Relaxed structures: amorphous As60S33.2Se6.8

A learned potential made each cell by melting and quenching, and set its density. DFT then relaxed only the atoms.

A cell of the glass (As48S27Se5), relaxed in r2SCAN-D3:
80
Lattice="13.0605 0 0 0 13.0605 0 0 0 13.0605" pbc="T T T"
As 3.269 5.735 0.225
S 2.276 2.083 0.416
Se 8.881 7.506 0.403
S 8.497 1.892 0.544
As 9.401 12.832 0.614
As 4.486 2.312 0.98
As 5.302 8.499 0.97
As 0.474 12.157 1.165
As 12.469 5.025 1.502
As 6.438 5.283 1.644
As 3.085 7.753 1.791
S 11.783 10.861 1.754
As 10.054 4.556 2.149
S 12.701 0.977 2.163
As 4.166 4.506 2.161
As 1.593 2.052 2.575
Se 12.276 7.085 2.735
S 2.038 11.361 2.651
S 7.285 0.168 3.015
As 6.353 7.434 2.992
S 0.763 4.092 3.108
As 5.17 12.386 3.14
S 9.244 10.312 3.546
As 10.842 11.939 3.516
As 10.125 6.535 3.7
As 6.744 3.575 3.788
As 4.13 7.314 3.94
As 10.718 3.021 3.972
As 0.964 10.093 4.244
S 5.926 10.579 4.353
As 7.877 11.713 4.69
S 4.567 0.809 4.775
As 8.511 2.348 4.95
As 2.459 0.094 5.155
S 7.012 5.287 5.184
Se 12.393 11.501 5.3
As 10.874 4.97 5.519
As 2.727 10.804 5.968
S 7.81 8.561 6.175
As 8.642 4.338 6.501
S 3.538 3.408 6.748
S 0.321 1.915 7.044
Se 10.24 0.947 7.214
S 6.705 0.518 7.583
As 2.197 0.681 7.577
As 9.125 7.418 7.619
S 1.482 11.544 7.73
As 2.162 4.92 7.753
As 4.161 6.555 7.837
Se 11.294 8.357 8.112
As 6.86 8.276 8.187
As 5.381 11.859 8.175
S 8.852 11.086 8.275
As 8.612 0.189 8.849
As 12.055 1.397 8.774
S 5.627 5.144 8.794
As 4.451 3.201 8.865
As 1.427 8.073 9.131
S 11.541 3.525 9.448
As 7.08 10.443 9.445
As 11.738 10.435 9.362
S 3.602 7.786 9.706
S 2.519 3.955 9.759
As 4.204 12.783 10.227
As 9.488 3.07 10.342
As 0.952 10.12 10.432
S 8.644 5.093 10.703
S 0.326 6.863 10.72
As 6.149 0.967 11.147
As 9.258 8.403 11.268
As 11.116 9.899 11.687
S 4.603 11.106 11.738
As 10.215 6.256 11.887
S 10.936 0.394 12.043
S 5.24 2.873 11.985
As 0.073 8.546 12.226
S 8.05 11.473 12.446
As 10.424 2.555 12.589
As 5.537 6.475 12.593
As 5.999 12.347 13.009

A cell of the glass (As48S26Se6), relaxed in r2SCAN-D3:
80
Lattice="13.0686 0 0 0 13.0686 0 0 0 13.0686" pbc="T T T"
S 9.544 7.703 0.099
S 1.702 9.645 0.131
As 7.569 8.755 0.302
S 2.48 5.106 0.414
S 10.058 11.024 0.403
S 8.311 1.242 0.53
S 12.499 6.068 0.719
As 8.962 3.303 1.216
As 12.924 12.511 1.276
As 3.166 10.854 1.362
S 6.953 4.255 1.631
As 11.715 10.416 1.879
S 0.225 2.942 2.047
As 0.941 5.114 2.115
S 6.858 7.985 2.336
As 11.266 0.609 2.736
S 2.831 0.844 2.831
As 1.617 12.019 2.925
As 3.361 8.954 3.04
As 6.192 2.848 3.273
S 1.129 8.837 3.515
As 9.117 5.99 3.711
As 1.452 2.292 3.857
As 10.615 11.524 3.864
As 7.888 9.186 3.974
As 5.381 5.021 4.181
S 8.199 2.725 4.306
S 9.823 8.054 4.281
S 6.609 12.679 4.324
Se 11.022 4.755 4.55
S 4.043 10.484 4.571
As 12.471 1.12 4.814
As 8.39 0.619 5.209
As 7.364 5.671 5.542
As 6.328 7.883 5.487
As 12.555 11.727 5.459
S 3.86 4.511 5.789
As 0.975 8.836 5.764
As 12.029 5.987 6.336
S 2.817 7.688 6.427
As 3.048 9.916 6.519
As 5.677 12.55 6.466
Se 3.774 1.01 6.566
As 0.309 4.024 6.861
S 7.359 0.757 7.25
As 4.731 3.098 7.31
Se 7.191 8.652 7.593
As 11.196 11.915 7.639
As 11.677 2.4 7.741
As 10.231 5.864 8.052
As 10.71 9.46 8.315
S 9.912 3.685 8.352
As 1.597 5.166 8.611
As 5.745 7.09 8.781
As 0.194 12.521 8.942
S 12.594 8.347 8.975
As 3.018 3.198 9.162
Se 6.605 11.351 9.412
S 4.228 8.506 9.642
Se 12.717 1.674 9.792
As 11.503 6.637 10.072
As 9.134 0.5 10.185
As 3.355 11.675 10.215
S 9.553 9.704 10.287
As 5.274 1.323 10.481
S 4.124 4.657 10.5
As 0.088 4.843 10.527
As 7.362 4.093 10.605
As 7.419 6.619 10.631
As 5.149 10.126 10.936
As 1.556 10.174 11.014
S 12.887 11.665 10.998
As 7.083 12.852 11.266
S 3.67 0.267 11.727
As 5.382 3.37 11.936
As 10.073 1.319 12.11
Se 9.294 4.274 12.065
As 1.098 6.405 12.248
As 10.815 9.309 12.15
S 6.207 7.123 12.438

A cell of the glass (As48S27Se5), relaxed in r2SCAN-D3:
80
Lattice="13.0605 0 0 0 13.0605 0 0 0 13.0605" pbc="T T T"
As 2.263 0.416 0.348
S 10.237 3.27 0.274
S 9.193 7.432 0.519
Se 1.659 7.648 0.466
As 4.069 7.688 0.592
As 6.712 4.545 0.766
As 4.268 10.158 0.802
S 2.052 2.527 1.104
As 11.832 9.592 1.191
As 11.521 1.922 1.636
As 6.6 10.639 1.603
S 12.892 11.517 1.765
As 9.794 0.249 2.296
S 6.007 12.687 2.459
As 3.757 2.859 2.625
S 7.749 3.697 2.623
As 0.522 4.741 2.607
As 1.515 8.187 2.832
As 3.611 6.851 2.882
S 10.349 9.852 2.889
As 6.657 6.597 3.319
As 11.382 11.794 3.449
S 0.003 6.721 3.633
As 11.713 3.395 3.655
S 3.362 1.098 3.988
S 8.601 7.357 3.973
As 2.357 4.276 4.171
As 6.166 4.284 4.219
As 8.786 1.275 4.323
S 5.042 7.921 4.265
S 12.835 1.554 4.369
As 6.768 12.837 4.572
S 7.757 10.784 4.736
Se 1.647 11.611 5.203
As 1.787 2.087 5.302
As 9.181 5.689 5.556
As 0.135 9.756 5.584
As 7.307 3.224 6.245
As 9.825 13.035 6.183
S 11.092 6.158 6.301
S 1.63 8.564 6.753
As 7.406 10.172 6.903
S 9.518 9.467 7.085
As 5.193 2.333 7.237
Se 4.039 5.758 7.232
As 7.495 6.789 7.16
S 10.559 1.74 7.34
As 1.699 5.23 7.49
As 12.299 11.198 7.49
As 1.521 12.149 7.516
As 7.889 12.584 7.734
As 7.413 4.663 8.284
As 9.405 7.625 8.424
As 1.778 3.084 8.623
As 1.986 9.856 8.561
As 5.049 4.285 8.837
S 4.42 12.623 8.867
As 6.171 0.955 9.039
S 12.893 9.996 9.282
S 9.245 12.152 9.441
As 10.647 0.926 9.474
As 12.553 3.368 9.502
As 1.175 6.615 9.501
S 12.286 5.604 9.898
S 9.184 2.508 10.174
As 8.147 8.721 10.3
As 2.694 3.558 10.912
S 2.681 5.792 10.932
As 3.716 11.919 10.919
Se 6.803 6.908 11.097
Se 0.614 0.739 11.644
As 5.37 10.202 11.636
As 10.212 8.288 11.73
As 0.382 3.132 11.803
S 4.229 0.594 12.212
As 8.886 1.792 12.32
S 6.806 2.785 12.427
As 8.494 5.655 12.394
S 10.603 10.379 12.493
S 7.111 11.307 12.554

A cell of the glass (As48S26Se6), relaxed in r2SCAN-D3:
80
Lattice="13.0686 0 0 0 13.0686 0 0 0 13.0686" pbc="T T T"
Se 2.521 11.856 0.313
As 6.405 2.329 0.438
As 6.925 8.877 0.43
As 9.015 7.557 0.576
Se 12.026 2.144 0.912
As 9.15 12.594 0.877
As 8.766 2.957 0.975
As 5.728 0.065 1.395
S 3.52 8.561 1.439
Se 10.682 10.964 1.651
As 3.02 2.576 1.776
S 12.242 7.934 1.801
As 5.548 7.719 2.119
As 10.161 1.336 2.26
As 3.372 10.634 2.266
S 7.553 12.425 2.498
As 1.242 4.052 2.736
As 4.499 4.357 2.737
As 8.25 4.792 2.656
As 10.279 7.686 2.746
S 10.396 5.345 2.833
As 0.883 10.387 2.765
S 2.746 5.677 3.248
S 6.341 9.202 3.608
As 6.469 2.186 4.196
S 0.842 12.168 4.233
S 8.311 3.515 4.525
S 0.878 8.904 4.452
As 1.302 2.693 4.885
As 11.897 3.075 4.913
S 4.718 3.453 4.86
S 12.354 5.289 5.202
S 9.317 11.923 5.442
As 6.607 7.889 5.48
As 3.717 10.911 5.649
As 4.171 7.554 5.916
As 1.274 10.634 5.881
S 6.596 1.019 6.13
As 1.199 4.732 6.296
S 10.643 9.035 6.422
As 8.806 0.764 6.585
As 11.135 11.28 6.642
As 3.599 0.071 6.781
S 6.683 9.604 6.944
S 11.577 2.463 7.086
As 4.456 9.46 7.503
As 1.247 0.219 7.636
As 4.331 5.67 7.554
As 11.686 7.593 7.761
S 0.875 8.078 7.889
As 0.004 3.684 8.224
S 6.487 5.855 8.298
Se 1.948 2.261 8.674
S 4.744 12.565 8.659
As 8.18 12.623 8.673
As 10.436 11.665 9.035
S 3.591 6.771 9.412
As 1.384 6.433 9.454
Se 1.36 11.73 9.461
As 9.237 9.534 9.572
S 8.327 3.473 9.753
As 6.169 4.207 9.803
As 11.384 8.374 10.099
S 10.887 6.148 10.424
As 3.25 12.867 10.363
As 8.424 1.302 10.5
As 6.082 1.276 11.264
S 1.226 7.499 11.455
Se 6.323 7.737 11.461
S 9.026 10.494 11.625
S 1.233 3.912 11.776
As 4.028 10.973 11.754
As 6.355 5.406 12.091
As 6.231 12.071 12.28
As 10.644 3.282 12.351
As 3.336 3.372 12.497
As 11.26 5.768 12.642
S 4.161 5.472 12.765
As 0.735 5.816 12.925
As 10.591 9.345 12.872

A cell of the glass (As48S27Se5), relaxed in r2SCAN-D3:
80
Lattice="13.0605 0 0 0 13.0605 0 0 0 13.0605" pbc="T T T"
As 1.592 7.897 0.003
S 9.388 4.003 0.054
As 9.609 7.803 0.534
As 3.5 2.807 0.608
As 5.939 3.497 0.553
Se 12.864 1.983 0.711
S 4.732 13.003 0.651
Se 3.759 8.152 1.023
As 8.293 11.79 1.038
As 6.339 1.098 1.431
S 7.38 7.057 1.725
S 9.341 1.728 1.948
As 0.078 8.431 1.958
As 6.921 9.09 2.225
As 9.904 3.897 2.273
S 9.091 10.111 2.287
As 0.434 10.857 2.327
As 12.429 3.6 2.401
S 3.103 3.231 2.778
S 2.561 10.885 3.093
As 10.551 0.322 3.211
As 3.307 8.771 3.305
As 4.275 5.02 3.577
S 1.403 7.647 3.589
S 6.419 4.266 3.652
As 5.597 0.804 3.821
Se 1.063 0.881 4.034
As 12.048 2.045 4.3
S 12.368 10.755 4.333
S 7.106 12.337 4.336
As 10.321 7.803 4.77
S 8.628 2.418 5.173
As 9.006 0.215 5.261
As 6.389 2.67 5.297
S 3.561 4.33 5.602
Se 9.137 5.876 5.605
As 0.679 12.096 5.577
S 9.168 9.348 5.918
Se 5.365 7.608 6.34
As 12.025 7.178 6.582
S 11.884 12.745 6.711
As 3.414 6.247 6.831
As 0.321 3.742 7.492
As 6.351 0.534 7.723
S 1.482 1.796 7.823
As 10.027 6.281 7.769
S 11.925 8.978 7.889
As 9.655 8.82 8.052
S 11.495 2.812 8.34
As 6.721 5.161 8.487
As 6.389 7.615 8.502
As 12.604 0.822 8.582
S 7.928 1.875 8.699
As 4.234 4.992 8.804
As 7.332 11.603 8.89
As 2.988 12.199 9.142
As 9.257 0.117 9.243
As 1.363 5.111 9.42
As 4.639 0.954 9.471
As 4.321 7.236 9.891
S 12.677 6.279 10.261
As 4.472 10.621 10.463
As 7.058 5.093 10.936
As 6.062 12.456 10.896
As 1.75 3.309 11.028
S 1.952 12.784 11.083
As 10.165 10.29 11.16
S 5.968 3.126 11.408
S 9.21 0.687 11.459
As 12.403 3.152 11.709
S 5.555 6.652 11.66
S 1.326 9.65 11.674
As 8.219 8.873 11.811
As 9.986 5.863 12.025
S 11.429 8.86 12.326
As 2.9 11.13 12.339
As 12.42 5.549 12.392
S 2.618 4.647 12.642
As 10.307 12.216 12.699
As 6.648 10.302 12.997

A cell of the glass (As48S26Se6), relaxed in r2SCAN-D3:
80
Lattice="13.0686 0 0 0 13.0686 0 0 0 13.0686" pbc="T T T"
Se 12.294 0.129 0.209
Se 11.637 8.207 0.182
S 3.835 9.09 0.447
As 6.087 11.652 0.435
As 12.433 2.502 0.593
As 2.637 12.221 0.991
S 9.153 2.128 1.157
As 4.743 1.682 1.289
As 2.265 3.885 1.315
As 1.056 6.074 1.383
As 2.1 9.876 1.678
S 8.208 5.576 1.843
S 9.318 11.855 1.979
As 5.995 5.062 2.078
As 9.775 3.959 2.305
As 11.536 12.195 2.309
As 4.719 12.501 2.339
S 0.743 2.587 2.392
As 8.119 0.646 2.516
S 2.844 6.872 2.553
As 6.678 9.469 2.907
Se 6.025 2.776 3.013
As 9.054 8.784 3.397
S 11.5 0.9 3.725
As 2.964 9.994 4.013
As 12.771 8.17 4.157
S 11.48 6.331 4.293
S 3.109 1.371 4.531
As 5.822 7.683 4.483
S 1.215 11.4 4.47
As 9.423 1.025 4.613
Se 9.143 3.414 4.585
As 2.165 7.621 4.587
As 6.727 11.098 4.802
As 8.222 7.025 4.966
As 9.123 10.461 5.246
S 0.943 4.488 5.357
As 1.581 0.17 5.74
As 4.076 4.51 5.828
As 4.759 2.075 5.977
As 11.996 5.098 6.102
Se 12.389 8.857 6.426
As 5.909 9.301 6.379
As 8.294 8.707 6.842
As 5.774 5.817 7.089
As 2.059 4.436 7.339
S 7.266 4.189 7.467
As 3.258 12.445 7.454
S 1.859 6.677 7.844
As 12.682 6.919 7.797
S 3.681 1.541 7.902
S 12.348 1.977 8.224
As 10.116 2.409 8.323
As 8.653 5.652 8.568
S 11.893 11.481 8.756
As 0.855 10.523 9.212
As 4.968 6.304 9.414
S 2.021 12.467 9.368
S 9.962 4.194 9.737
As 8.972 10.232 9.705
As 12.094 0.389 9.875
S 9.848 0.828 9.933
S 10.155 8.235 9.873
As 5.873 2.749 9.966
Se 3.958 4.239 9.989
As 7.166 6.127 10.561
S 7.027 9.477 10.608
S 4.871 1.031 11.078
S 0.492 4.946 11.343
As 0.007 8.089 11.369
S 0.864 10.202 11.457
As 7.122 3.983 11.775
S 9.541 10.999 11.772
As 9.707 7.447 11.905
As 1.363 3.025 12.197
As 1.88 6.582 12.166
As 4.006 11.037 12.301
As 8.183 9.397 12.586
As 6.432 0.898 12.698
S 5.338 4.701 13.012
